Ca2FeRu3Si2P2 (Iba2)

This crystal was modelled from CaFe2SiP (I4mm; itself a constructed crystal) by replacing 75% of the Fe by Ru in an ordered pattern, then rearranging the Ru and Fe atoms into a pattern of space group Iba2.

How was it computed?
Structure relaxed by r2SCAN in the program VASP. Relaxed separately: PBEsol (VASP) and the machine-learned potential PET-OMat-S.

Computing times, on virtual CPUs of a shared Intel Xeon server
Method | k-points | One run
r2SCAN (VASP) | 6×4×4 | not given
r2SCAN (GPAW) | 6×4×4 | 18 min on 8 CPUs
PBEsol (VASP) | 6×4×4 | not given
mBEEF (VASP) | 6×4×4 | not given
PET-OMat-S | n/a | under 1 s on 1 CPU
One run is the wall time to compute the 20-atom cell from scratch, at fixed geometry with those k-points, plus any analysis of its bands, orbitals and charges, which differs between methods.

The properties listed below are for a state with no moment on Fe. The formation energy's elemental references include orthorhombic P. The density of states is a broadened average over interpolated bands, and can be 20% or more from the value at the Fermi level itself. The k-mesh alone can make changes of about 3% in the density of states, so its trend here is hardly resolved.

Where are the atoms?
Orthorhombic, Iba2 (No. 45), with a = 5.742 Å, b = 11.478 Å, c = 9.673 Å
Si 8c (0.256, 0.3779, 0.379)
P 8c (0.259, 0.3788, 0.110)
Ca 8c (0.249, 0.1248, 0.245)
Ru 8c (0.498, 0.2498, 0.499), 4b (0, 1/2, 0.499)
Fe 4a (0, 0, 0.500)

What does the calculation predict?
Method | Formation energy (eV/atom) | Volume per atom (Å³) | Bulk modulus (GPa) | Density of states within 0.4 eV of E_F (states/eV per atom)
r2SCAN | −0.814 | 15.94 | n/a | 0.49
PBEsol | −0.838 | 15.61 | n/a | 0.54
PET-OMat-S | −0.789 | 16.15 | 112 | n/a

It has no band gap in r2SCAN, and the states at the Fermi level are mainly Ru d and Fe d.

What is known of its stability?
At 0 K, PET-OMat-S finds no imaginary vibration in a supercell of 40 atoms. In r2SCAN another ordering, of space group Ima2, lies 4 meV/atom lower.